Relaxed surfaces of CaCo2O4 (Pmmn)

Miller indices refer to the conventional cell with roughly a = 5.6 Å, b = 10.8 Å, c = 4.9 Å. A slab's termination, or an adsorbate's site, needn't be the most stable one. Unless it was free, the lattice is the bulk crystal's, which may come from another functional.

A (010) slab with H added as an adsorbate (8 Ca, 16 Co, 1 H and 32 O atoms, net moment 3 μB), relaxed in r2SCAN+U with the first 18 atoms held:
57
Lattice="4.9 0 0 0 11.2988 0 0 0 25.8275" pbc="T T F"
Ca 0.763 1.225 6.608
Ca 3.232 5.71 6.613
O 4.033 1.357 7.928
O 1.591 2.769 7.895
O 4.028 4.2 7.92
O 1.575 5.608 7.932
O 4.059 7.038 7.968
O 1.612 8.432 7.997
O 4.056 9.854 8.024
O 1.61 11.225 7.983
Co 2.421 1.361 8.933
Co 4.86 2.785 8.937
Co 2.398 7.046 8.945
Co 2.392 4.182 8.953
Co 4.869 5.614 8.969
Co 4.887 8.446 8.956
Co 2.424 9.82 8.973
Co 4.858 11.231 8.993
O 0.797 1.406 9.925
O 0.773 4.18 9.933
O 0.786 6.998 9.949
O 3.227 2.781 9.964
O 3.228 5.573 9.981
O 3.221 8.416 10.013
O 0.783 9.842 9.983
O 3.23 11.283 10.017
Ca 4.174 9.818 11.648
Ca 2.245 1.355 11.666
Ca 4.158 4.172 11.672
Ca 2.268 7.012 11.659
O 3.206 2.735 13.344
O 3.145 5.578 13.306
O 3.233 11.231 13.343
O 0.782 1.334 13.399
O 0.77 4.078 13.355
O 0.856 7.123 13.373
O 3.254 8.421 13.358
O 0.784 9.842 13.38
Co 4.881 5.601 14.342
Co 2.394 1.356 14.408
Co 4.871 2.706 14.391
Co 2.36 4.133 14.369
Co 2.446 7.015 14.411
Co 4.883 8.443 14.384
Co 2.407 9.825 14.353
Co 4.87 11.237 14.369
O 4.037 1.332 15.414
O 1.584 2.737 15.369
O 3.966 4.048 15.428
O 1.686 5.585 15.44
O 1.62 8.448 15.408
O 4.038 9.834 15.383
O 1.581 11.225 15.397
O 4.052 7.06 15.46
H 3.724 3.67 16.279
Ca 0.834 6.996 16.773
Ca 3.214 11.214 16.771

A (010) slab with H added as an adsorbate (8 Ca, 16 Co, 1 H and 32 O atoms, net moment 3 μB), relaxed in r2SCAN+U with the first 18 atoms held:
57
Lattice="4.9 0 0 0 11.2988 0 0 0 25.8275" pbc="T T F"
Ca 0.763 1.225 6.608
Ca 3.232 5.71 6.613
O 4.033 1.357 7.928
O 1.591 2.769 7.895
O 4.028 4.2 7.92
O 1.575 5.608 7.932
O 4.059 7.038 7.968
O 1.612 8.432 7.997
O 4.056 9.854 8.024
O 1.61 11.225 7.983
Co 2.421 1.361 8.933
Co 4.86 2.785 8.937
Co 2.398 7.046 8.945
Co 2.392 4.182 8.953
Co 4.869 5.614 8.969
Co 4.887 8.446 8.956
Co 2.424 9.82 8.973
Co 4.858 11.231 8.993
O 0.8 1.406 9.929
O 0.778 4.181 9.931
O 0.783 6.998 9.948
O 3.227 2.78 9.965
O 3.226 5.577 9.985
O 3.218 8.41 10.015
O 0.784 9.841 9.982
O 3.228 11.284 10.016
Ca 2.244 7.009 11.648
Ca 4.163 9.816 11.641
Ca 2.235 1.344 11.703
Ca 4.17 4.177 11.65
O 3.201 2.83 13.323
O 3.198 5.609 13.32
O 3.207 8.401 13.334
O 3.247 11.163 13.31
O 0.717 1.368 13.412
O 0.738 4.19 13.373
O 0.775 7.018 13.382
O 0.764 9.824 13.38
Co 4.799 2.803 14.393
Co 2.385 4.229 14.356
Co 4.825 5.591 14.351
Co 2.394 7.008 14.384
Co 4.843 8.413 14.351
Co 2.381 9.801 14.356
Co 4.856 11.23 14.383
Co 2.387 1.352 14.468
O 3.997 4.221 15.334
O 1.561 5.608 15.382
O 4.011 7.009 15.38
O 1.572 8.405 15.384
O 4.017 9.786 15.368
O 4.09 1.343 15.472
O 1.502 2.923 15.46
O 1.549 11.14 15.48
H 1.295 3.312 16.316
Ca 0.718 7.004 16.761
Ca 3.264 11.176 16.78

A (010) slab with H added as an adsorbate (8 Ca, 16 Co, 1 H and 32 O atoms, net moment 3 μB), relaxed in r2SCAN+U with the first 18 atoms held:
57
Lattice="4.9 0 0 0 11.2988 0 0 0 25.8275" pbc="T T F"
Ca 0.763 1.225 6.608
Ca 3.232 5.71 6.613
O 4.033 1.357 7.928
O 1.591 2.769 7.895
O 4.028 4.2 7.92
O 1.575 5.608 7.932
O 4.059 7.038 7.968
O 1.612 8.432 7.997
O 4.056 9.854 8.024
O 1.61 11.225 7.983
Co 2.421 1.361 8.933
Co 4.86 2.785 8.937
Co 2.398 7.046 8.945
Co 2.392 4.182 8.953
Co 4.869 5.614 8.969
Co 4.887 8.446 8.956
Co 2.424 9.82 8.973
Co 4.858 11.231 8.993
O 0.795 1.406 9.924
O 0.778 4.178 9.927
O 3.226 2.778 9.959
O 3.224 5.579 9.978
O 0.79 6.998 9.952
O 3.219 8.414 10.02
O 0.783 9.843 9.986
O 3.229 11.286 10.018
Ca 4.157 4.176 11.64
Ca 4.159 9.831 11.648
Ca 2.239 1.371 11.656
Ca 2.252 7.018 11.706
O 3.237 5.555 13.243
O 3.194 2.775 13.309
O 0.77 4.193 13.322
O 0.762 1.382 13.385
O 0.719 7.107 13.391
O 3.203 8.528 13.375
O 0.735 9.886 13.414
O 3.205 11.278 13.353
Co 2.373 4.186 14.337
Co 4.848 5.62 14.273
Co 4.837 0.008 14.373
Co 2.372 1.431 14.393
Co 4.859 2.806 14.351
Co 4.809 8.472 14.41
Co 2.364 9.913 14.375
Co 2.406 7.005 14.523
O 1.565 2.811 15.343
O 4.012 4.207 15.299
O 1.544 0.015 15.427
O 4.028 1.436 15.375
O 1.529 5.5 15.435
O 3.992 9.91 15.429
O 4.137 6.998 15.468
O 1.494 8.614 15.508
H 1.142 9.042 16.296
Ca 3.219 0.112 16.751
Ca 4.814 5.434 16.824

A (010) slab with H added as an adsorbate (8 Ca, 16 Co, 1 H and 32 O atoms, net moment 3 μB), relaxed in r2SCAN+U with the first 18 atoms held:
57
Lattice="4.9 0 0 0 11.2988 0 0 0 25.8275" pbc="T T F"
Ca 0.763 1.225 6.608
Ca 3.232 5.71 6.613
O 4.033 1.357 7.928
O 1.591 2.769 7.895
O 4.028 4.2 7.92
O 1.575 5.608 7.932
O 4.059 7.038 7.968
O 1.612 8.432 7.997
O 4.056 9.854 8.024
O 1.61 11.225 7.983
Co 2.421 1.361 8.933
Co 4.86 2.785 8.937
Co 2.398 7.046 8.945
Co 2.392 4.182 8.953
Co 4.869 5.614 8.969
Co 4.887 8.446 8.956
Co 2.424 9.82 8.973
Co 4.858 11.231 8.993
O 0.797 1.407 9.923
O 0.778 4.18 9.929
O 3.229 2.783 9.962
O 3.226 5.576 9.986
O 0.788 6.997 9.953
O 3.217 8.414 10.015
O 0.777 9.842 9.988
O 3.229 11.281 10.01
Ca 2.264 1.347 11.646
Ca 4.185 4.184 11.649
Ca 2.27 7.022 11.674
Ca 4.149 9.824 11.685
O 3.291 0.013 13.327
O 3.244 2.775 13.301
O 0.789 4.176 13.347
O 3.241 5.598 13.333
O 0.791 1.357 13.379
O 0.815 7.008 13.427
O 3.292 8.341 13.369
O 0.707 9.838 13.399
Co 2.425 1.383 14.331
Co 2.433 4.174 14.342
Co 4.871 2.786 14.364
Co 4.871 5.558 14.355
Co 2.438 6.975 14.427
Co 4.895 8.386 14.408
Co 4.894 11.294 14.397
Co 2.386 9.83 14.459
O 1.607 2.794 15.34
O 4.045 4.171 15.33
O 4.043 1.401 15.398
O 1.616 5.528 15.368
O 4.052 6.958 15.423
O 1.577 0.099 15.502
O 1.567 8.298 15.536
O 4.214 9.848 15.52
H 4.833 9.901 16.26
Ca 2.453 1.559 16.839
Ca 0.747 6.78 16.79

A (010) slab with H added as an adsorbate (8 Ca, 16 Co, 1 H and 32 O atoms, net moment 0.5 μB), relaxed in r2SCAN+U with the first 18 atoms held:
57
Lattice="4.9 0 0 0 11.2988 0 0 0 25.8275" pbc="T T F"
Ca 0.763 1.225 6.608
Ca 3.232 5.71 6.613
O 4.033 1.357 7.928
O 1.591 2.769 7.895
O 4.028 4.2 7.92
O 1.575 5.608 7.932
O 4.059 7.038 7.968
O 1.612 8.432 7.997
O 4.056 9.854 8.024
O 1.61 11.225 7.983
Co 2.421 1.361 8.933
Co 4.86 2.785 8.937
Co 2.398 7.046 8.945
Co 2.392 4.182 8.953
Co 4.869 5.614 8.969
Co 4.887 8.446 8.956
Co 2.424 9.82 8.973
Co 4.858 11.231 8.993
O 0.794 1.407 9.927
O 0.778 4.18 9.935
O 3.226 2.781 9.968
O 3.225 5.576 9.992
O 0.785 6.998 9.956
O 3.218 8.414 10.027
O 0.784 9.843 9.992
O 3.232 11.281 10.025
Ca 2.242 1.353 11.628
Ca 4.172 4.175 11.635
Ca 2.255 7.002 11.646
Ca 4.169 9.819 11.633
O 3.22 2.752 13.303
O 3.218 5.6 13.331
O 0.761 1.317 13.376
O 0.764 4.161 13.353
O 0.792 7.019 13.409
O 3.214 8.42 13.385
O 0.769 9.828 13.426
O 3.221 11.204 13.361
Co 2.402 1.347 14.328
Co 2.412 4.163 14.345
Co 4.848 2.766 14.364
Co 4.852 5.556 14.351
Co 2.416 6.989 14.408
Co 4.868 8.385 14.385
Co 2.364 9.825 14.402
Co 4.866 11.268 14.396
O 1.596 2.751 15.334
O 4.031 4.164 15.314
O 4.011 1.357 15.389
O 1.599 5.554 15.358
O 4.048 6.983 15.405
O 1.575 8.391 15.428
O 4.025 9.825 15.38
O 1.6 11.279 15.405
H 4.024 9.839 16.342
Ca 0.78 6.859 16.81
Ca 2.395 1.507 16.893

A (010) slab with H added as an adsorbate (8 Ca, 16 Co, 1 H and 32 O atoms, net moment 1.4 μB), relaxed in r2SCAN+U with the first 18 atoms held:
57
Lattice="4.9 0 0 0 11.2988 0 0 0 25.8275" pbc="T T F"
Ca 0.763 1.225 6.608
Ca 3.232 5.71 6.613
O 4.033 1.357 7.928
O 1.591 2.769 7.895
O 4.028 4.2 7.92
O 1.575 5.608 7.932
O 4.059 7.038 7.968
O 1.612 8.432 7.997
O 4.056 9.854 8.024
O 1.61 11.225 7.983
Co 2.421 1.361 8.933
Co 4.86 2.785 8.937
Co 2.398 7.046 8.945
Co 2.392 4.182 8.953
Co 4.869 5.614 8.969
Co 4.887 8.446 8.956
Co 2.424 9.82 8.973
Co 4.858 11.231 8.993
O 0.797 1.406 9.928
O 0.776 4.18 9.936
O 3.228 2.784 9.965
O 3.225 5.576 9.993
O 0.786 6.997 9.956
O 3.216 8.412 10.022
O 0.784 9.841 9.984
O 3.23 11.283 10.016
Ca 2.272 1.362 11.645
Ca 4.162 9.831 11.622
Ca 4.166 4.18 11.656
Ca 2.26 7.006 11.659
O 3.279 2.731 13.301
O 3.241 8.422 13.341
O 0.788 9.846 13.347
O 3.246 11.255 13.321
O 0.806 1.375 13.379
O 0.723 4.228 13.373
O 3.253 5.642 13.392
O 0.805 7.031 13.432
Co 2.412 9.853 14.324
Co 4.888 11.264 14.338
Co 2.424 1.382 14.382
Co 0.004 2.751 14.367
Co 2.377 4.19 14.41
Co 4.89 5.65 14.41
Co 2.433 7.049 14.436
Co 4.875 8.457 14.36
O 4.046 9.857 15.347
O 4.07 1.358 15.379
O 1.597 2.748 15.367
O 4.13 4.18 15.412
O 4.061 7.061 15.427
O 1.611 8.493 15.377
O 1.603 11.253 15.361
O 1.561 5.715 15.5
H 4.294 4.061 16.352
Ca 3.234 11.247 16.772
Ca 0.772 7.209 16.856

A (010) slab with H added as an adsorbate (8 Ca, 16 Co, 1 H and 32 O atoms, net moment 2.7 μB), relaxed in r2SCAN+U with the first 18 atoms held:
57
Lattice="4.9 0 0 0 11.2988 0 0 0 25.8275" pbc="T T F"
Ca 0.763 1.225 6.608
Ca 3.232 5.71 6.613
O 4.033 1.357 7.928
O 1.591 2.769 7.895
O 4.028 4.2 7.92
O 1.575 5.608 7.932
O 4.059 7.038 7.968
O 1.612 8.432 7.997
O 4.056 9.854 8.024
O 1.61 11.225 7.983
Co 2.421 1.361 8.933
Co 4.86 2.785 8.937
Co 2.398 7.046 8.945
Co 2.392 4.182 8.953
Co 4.869 5.614 8.969
Co 4.887 8.446 8.956
Co 2.424 9.82 8.973
Co 4.858 11.231 8.993
O 0.796 1.406 9.927
O 0.777 4.181 9.94
O 3.229 2.784 9.971
O 3.226 5.574 9.996
O 0.783 6.998 9.953
O 3.216 8.411 10.021
O 0.784 9.841 9.986
O 3.23 11.281 10.016
Ca 2.258 1.337 11.647
Ca 2.243 7.001 11.648
Ca 4.157 9.824 11.621
Ca 4.169 4.18 11.651
O 0.804 1.232 13.326
O 3.208 8.379 13.333
O 0.759 9.784 13.349
O 3.222 11.213 13.328
O 3.183 2.779 13.359
O 0.723 4.217 13.409
O 3.193 5.597 13.371
O 0.769 6.981 13.414
Co 2.382 9.802 14.321
Co 4.859 11.201 14.342
Co 2.385 1.33 14.389
Co 4.865 2.71 14.407
Co 2.331 4.178 14.392
Co 4.827 5.622 14.399
Co 2.393 7 14.413
Co 4.84 8.406 14.352
O 4.013 9.793 15.344
O 4.026 1.269 15.411
O 1.582 2.732 15.355
O 3.935 4.259 15.432
O 1.544 5.61 15.432
O 4.019 7.019 15.419
O 1.576 8.432 15.369
O 1.579 11.197 15.36
H 3.736 4.37 16.366
Ca 0.76 7.126 16.836
Ca 3.197 11.14 16.796

A (010) slab with H added as an adsorbate (8 Ca, 16 Co, 1 H and 32 O atoms, net moment 3 μB), relaxed in r2SCAN+U with the first 18 atoms held:
57
Lattice="4.9 0 0 0 11.2988 0 0 0 25.8275" pbc="T T F"
Ca 0.763 1.225 6.608
Ca 3.232 5.71 6.613
O 4.033 1.357 7.928
O 1.591 2.769 7.895
O 4.028 4.2 7.92
O 1.575 5.608 7.932
O 4.059 7.038 7.968
O 1.612 8.432 7.997
O 4.056 9.854 8.024
O 1.61 11.225 7.983
Co 2.421 1.361 8.933
Co 4.86 2.785 8.937
Co 2.398 7.046 8.945
Co 2.392 4.182 8.953
Co 4.869 5.614 8.969
Co 4.887 8.446 8.956
Co 2.424 9.82 8.973
Co 4.858 11.231 8.993
O 0.796 1.406 9.924
O 0.777 4.178 9.932
O 3.228 2.782 9.963
O 3.224 5.576 9.984
O 0.79 6.997 9.952
O 3.216 8.413 10.013
O 0.784 9.842 9.98
O 3.227 11.287 10.011
Ca 4.154 9.837 11.637
Ca 2.247 1.363 11.654
Ca 4.166 4.186 11.661
Ca 2.251 7.018 11.707
O 3.183 2.775 13.326
O 3.231 5.535 13.317
O 3.24 8.509 13.302
O 3.202 11.266 13.322
O 0.751 1.375 13.369
O 0.743 4.184 13.39
O 0.698 7.016 13.402
O 0.748 9.852 13.372
Co 2.37 9.86 14.339
Co 4.838 11.268 14.341
Co 2.366 1.391 14.38
Co 4.853 2.747 14.362
Co 2.332 4.157 14.374
Co 4.843 5.608 14.385
Co 4.836 8.458 14.385
Co 2.426 7.016 14.462
O 3.99 4.151 15.341
O 4.012 1.375 15.378
O 1.55 2.756 15.351
O 4.002 9.87 15.364
O 1.541 11.278 15.37
O 1.511 5.479 15.488
O 4.106 7.021 15.496
O 1.55 8.562 15.466
H 3.992 4.049 16.294
Ca 3.171 11.265 16.725
Ca 0.894 7.041 16.785

A (010) slab with H added as an adsorbate (8 Ca, 16 Co, 1 H and 32 O atoms, net moment 2.6 μB), relaxed in r2SCAN+U with the first 18 atoms held:
57
Lattice="4.9 0 0 0 11.2988 0 0 0 25.8275" pbc="T T F"
Ca 0.763 1.225 6.608
Ca 3.232 5.71 6.613
O 4.033 1.357 7.928
O 1.591 2.769 7.895
O 4.028 4.2 7.92
O 1.575 5.608 7.932
O 4.059 7.038 7.968
O 1.612 8.432 7.997
O 4.056 9.854 8.024
O 1.61 11.225 7.983
Co 2.421 1.361 8.933
Co 4.86 2.785 8.937
Co 2.398 7.046 8.945
Co 2.392 4.182 8.953
Co 4.869 5.614 8.969
Co 4.887 8.446 8.956
Co 2.424 9.82 8.973
Co 4.858 11.231 8.993
O 0.797 1.407 9.933
O 0.782 4.18 9.934
O 3.228 2.783 9.968
O 3.225 5.578 9.991
O 0.783 6.996 9.955
O 3.216 8.411 10.022
O 0.782 9.841 9.99
O 3.228 11.287 10.024
Ca 4.18 4.195 11.63
Ca 2.254 7 11.64
Ca 4.144 9.827 11.622
Ca 2.253 1.378 11.661
O 3.25 2.832 13.277
O 3.205 8.385 13.335
O 0.757 1.312 13.423
O 0.763 4.164 13.383
O 3.219 5.591 13.35
O 0.777 6.978 13.402
O 0.737 9.805 13.377
O 3.195 11.215 13.354
Co 4.86 2.726 14.371
Co 2.36 4.159 14.353
Co 4.861 5.595 14.364
Co 2.407 6.983 14.4
Co 4.838 8.395 14.356
Co 2.361 9.788 14.353
Co 4.842 11.202 14.39
Co 2.37 1.351 14.456
O 4.011 4.153 15.335
O 4.036 1.337 15.43
O 1.567 2.788 15.362
O 1.569 5.583 15.403
O 4.039 6.98 15.399
O 1.576 8.393 15.365
O 3.996 9.777 15.355
O 1.512 11.09 15.482
H 3.979 4.045 16.288
Ca 0.777 7.073 16.834
Ca 3.208 11.134 16.813

A (010) slab with H added as an adsorbate (8 Ca, 16 Co, 1 H and 32 O atoms, net moment 3 μB), relaxed in r2SCAN+U with the first 18 atoms held:
57
Lattice="4.9 0 0 0 11.2988 0 0 0 25.8275" pbc="T T F"
Ca 0.763 1.225 6.608
Ca 3.232 5.71 6.613
O 4.033 1.357 7.928
O 1.591 2.769 7.895
O 4.028 4.2 7.92
O 1.575 5.608 7.932
O 4.059 7.038 7.968
O 1.612 8.432 7.997
O 4.056 9.854 8.024
O 1.61 11.225 7.983
Co 2.421 1.361 8.933
Co 4.86 2.785 8.937
Co 2.398 7.046 8.945
Co 2.392 4.182 8.953
Co 4.869 5.614 8.969
Co 4.887 8.446 8.956
Co 2.424 9.82 8.973
Co 4.858 11.231 8.993
O 0.796 1.407 9.924
O 0.778 4.181 9.931
O 0.784 6.997 9.947
O 3.229 2.783 9.964
O 3.227 5.573 9.987
O 3.219 8.415 10.014
O 0.778 9.842 9.982
O 3.23 11.282 10.012
Ca 2.24 1.352 11.672
Ca 4.192 4.164 11.663
Ca 2.244 7.023 11.658
Ca 4.164 9.821 11.671
O 3.223 5.576 13.327
O 3.236 8.371 13.346
O 0.828 9.688 13.313
O 3.124 11.23 13.322
O 0.834 1.448 13.391
O 3.24 2.757 13.367
O 0.769 4.16 13.381
O 0.801 6.966 13.396
Co 0.02 11.231 14.34
Co 2.433 1.34 14.426
Co 4.835 2.784 14.41
Co 2.426 4.191 14.356
Co 4.855 5.555 14.362
Co 2.422 6.972 14.393
Co 4.872 8.369 14.357
Co 2.403 9.776 14.363
O 4.022 4.194 15.349
O 1.602 2.798 15.379
O 1.596 5.559 15.386
O 4.031 6.961 15.395
O 1.602 8.375 15.395
O 4.032 9.704 15.413
O 4.018 1.427 15.492
O 1.701 11.211 15.481
H 1.656 2.942 16.326
Ca 0.743 6.956 16.745
Ca 3.396 11.167 16.781

A (010) slab with H added as an adsorbate (8 Ca, 16 Co, 1 H and 32 O atoms, net moment 2.6 μB), relaxed in r2SCAN+U with the first 18 atoms held:
57
Lattice="4.9 0 0 0 11.2988 0 0 0 25.8275" pbc="T T F"
Ca 0.763 1.225 6.608
Ca 3.232 5.71 6.613
O 4.033 1.357 7.928
O 1.591 2.769 7.895
O 4.028 4.2 7.92
O 1.575 5.608 7.932
O 4.059 7.038 7.968
O 1.612 8.432 7.997
O 4.056 9.854 8.024
O 1.61 11.225 7.983
Co 2.421 1.361 8.933
Co 4.86 2.785 8.937
Co 2.398 7.046 8.945
Co 2.392 4.182 8.953
Co 4.869 5.614 8.969
Co 4.887 8.446 8.956
Co 2.424 9.82 8.973
Co 4.858 11.231 8.993
O 0.796 1.407 9.932
O 0.778 4.18 9.936
O 3.228 2.781 9.974
O 3.229 5.574 9.989
O 0.782 6.998 9.953
O 3.22 8.413 10.021
O 0.785 9.842 9.989
O 3.231 11.284 10.028
Ca 2.243 1.356 11.65
Ca 4.177 4.175 11.636
Ca 2.251 7.002 11.636
Ca 4.171 9.815 11.622
O 3.14 5.564 13.261
O 3.254 8.385 13.331
O 0.826 1.319 13.437
O 3.249 2.719 13.36
O 0.798 4.104 13.376
O 0.821 6.978 13.412
O 0.804 9.806 13.365
O 3.253 11.23 13.365
Co 2.427 9.786 14.343
Co 2.452 1.303 14.421
Co 4.857 2.731 14.397
Co 2.448 4.181 14.355
Co 4.884 5.543 14.363
Co 2.46 6.974 14.399
Co 4.896 8.39 14.357
Co 0.005 11.207 14.38
O 4.066 4.156 15.321
O 4.067 9.781 15.347
O 4.066 1.296 15.439
O 1.631 2.762 15.381
O 4.082 6.995 15.395
O 1.632 8.4 15.378
O 1.631 11.192 15.407
O 1.748 5.563 15.462
H 1.649 2.89 16.333
Ca 0.842 6.975 16.805
Ca 3.288 11.071 16.837

A (010) slab with H added as an adsorbate (8 Ca, 16 Co, 1 H and 32 O atoms), relaxed in r2SCAN+U with the first 18 atoms held:
57
Lattice="4.9 0 0 0 11.2988 0 0 0 25.8275" pbc="T T F"
Ca 0.763 1.225 6.608
Ca 3.232 5.71 6.613
O 4.033 1.357 7.928
O 1.591 2.769 7.895
O 4.028 4.2 7.92
O 1.575 5.608 7.932
O 4.059 7.038 7.968
O 1.612 8.432 7.997
O 4.056 9.854 8.024
O 1.61 11.225 7.983
Co 2.421 1.361 8.933
Co 4.86 2.785 8.937
Co 2.398 7.046 8.945
Co 2.392 4.182 8.953
Co 4.869 5.614 8.969
Co 4.887 8.446 8.956
Co 2.424 9.82 8.973
Co 4.858 11.231 8.993
O 0.795 1.406 9.93
O 0.778 4.18 9.939
O 3.228 2.783 9.973
O 3.227 5.574 9.997
O 0.785 6.997 9.957
O 3.217 8.412 10.022
O 0.784 9.842 9.988
O 3.229 11.285 10.02
Ca 2.252 1.362 11.644
Ca 4.176 4.179 11.642
Ca 2.261 7.004 11.64
Ca 4.153 9.831 11.613
O 3.204 2.786 13.341
O 3.227 8.406 13.335
O 0.77 9.833 13.348
O 3.225 11.25 13.322
O 0.777 1.374 13.384
O 0.765 4.191 13.393
O 3.231 5.607 13.361
O 0.795 7.002 13.413
Co 4.864 8.433 14.35
Co 2.397 9.836 14.321
Co 4.867 11.252 14.34
Co 2.397 1.381 14.39
Co 4.878 2.744 14.375
Co 2.359 4.174 14.375
Co 4.872 5.621 14.376
Co 2.426 7.014 14.406
O 1.583 2.772 15.35
O 4.02 4.17 15.348
O 4.033 9.836 15.336
O 4.043 1.351 15.379
O 1.583 5.613 15.414
O 4.059 7.021 15.404
O 1.601 8.45 15.364
O 1.589 11.24 15.359
H 3.987 4.071 16.302
Ca 0.8 7.115 16.826
Ca 3.224 11.213 16.778

A (010) slab with H added as an adsorbate (8 Ca, 16 Co, 1 H and 32 O atoms), relaxed in r2SCAN+U with the first 18 atoms held:
57
Lattice="4.9 0 0 0 11.2988 0 0 0 25.8275" pbc="T T F"
Ca 0.763 1.225 6.608
Ca 3.232 5.71 6.613
O 4.033 1.357 7.928
O 1.591 2.769 7.895
O 4.028 4.2 7.92
O 1.575 5.608 7.932
O 4.059 7.038 7.968
O 1.612 8.432 7.997
O 4.056 9.854 8.024
O 1.61 11.225 7.983
Co 2.421 1.361 8.933
Co 4.86 2.785 8.937
Co 2.398 7.046 8.945
Co 2.392 4.182 8.953
Co 4.869 5.614 8.969
Co 4.887 8.446 8.956
Co 2.424 9.82 8.973
Co 4.858 11.231 8.993
O 0.795 1.407 9.932
O 0.78 4.18 9.937
O 3.226 2.781 9.975
O 3.227 5.573 9.993
O 0.784 6.998 9.953
O 3.218 8.414 10.021
O 0.784 9.842 9.989
O 3.229 11.285 10.027
Ca 4.186 4.173 11.635
Ca 2.257 7.001 11.634
Ca 4.162 9.823 11.617
Ca 2.233 1.358 11.651
O 3.22 5.581 13.327
O 3.226 8.403 13.326
O 0.801 1.347 13.433
O 3.229 2.745 13.367
O 0.763 4.146 13.379
O 0.8 6.999 13.382
O 0.778 9.832 13.364
O 3.227 11.252 13.367
Co 4.868 8.404 14.34
Co 2.401 9.806 14.341
Co 2.426 1.327 14.42
Co 4.829 2.768 14.401
Co 2.422 4.197 14.356
Co 4.858 5.568 14.353
Co 2.422 6.994 14.382
Co 4.881 11.232 14.377
O 4.027 4.187 15.331
O 4.042 9.795 15.346
O 4.044 1.324 15.432
O 1.597 2.786 15.375
O 1.595 5.584 15.372
O 4.052 6.997 15.368
O 1.599 8.41 15.365
O 1.608 11.213 15.404
H 1.622 2.928 16.325
Ca 0.762 7.003 16.788
Ca 3.274 11.11 16.823

A (010) slab (8 Ca, 16 Co and 32 O atoms), relaxed in r2SCAN+U with the first 18 atoms held:
56
Lattice="4.9 0 0 0 11.2988 0 0 0 25.8275" pbc="T T F"
Ca 0.763 1.225 6.608
Ca 3.232 5.71 6.613
O 4.033 1.357 7.928
O 1.591 2.769 7.895
O 4.028 4.2 7.92
O 1.575 5.608 7.932
O 4.059 7.038 7.968
O 1.612 8.432 7.997
O 4.056 9.854 8.024
O 1.61 11.225 7.983
Co 2.421 1.361 8.933
Co 4.86 2.785 8.937
Co 2.398 7.046 8.945
Co 2.392 4.182 8.953
Co 4.869 5.614 8.969
Co 4.887 8.446 8.956
Co 2.424 9.82 8.973
Co 4.858 11.231 8.993
O 0.797 1.406 9.924
O 0.775 4.18 9.93
O 0.785 6.998 9.949
O 3.228 2.783 9.96
O 3.225 5.576 9.982
O 3.219 8.415 10.017
O 0.782 9.841 9.985
O 3.23 11.282 10.015
Ca 2.253 1.363 11.666
Ca 4.17 4.179 11.672
Ca 2.253 7.012 11.66
Ca 4.169 9.828 11.654
O 3.22 2.766 13.31
O 0.782 4.192 13.342
O 3.231 5.632 13.312
O 3.225 11.226 13.344
O 0.785 1.349 13.377
O 0.797 7.055 13.402
O 3.228 8.432 13.367
O 0.775 9.83 13.396
Co 4.858 5.581 14.334
Co 2.398 1.397 14.381
Co 4.887 2.797 14.371
Co 2.424 4.171 14.354
Co 2.421 7.011 14.393
Co 4.86 8.435 14.39
Co 2.392 9.832 14.374
Co 4.868 11.263 14.357
O 1.613 2.783 15.33
O 4.056 4.204 15.304
O 1.611 5.576 15.343
O 4.059 1.389 15.357
O 4.033 7.006 15.398
O 1.591 8.419 15.431
O 4.027 9.85 15.407
O 1.574 11.259 15.394
Ca 3.231 0.061 16.714
Ca 0.763 6.874 16.718
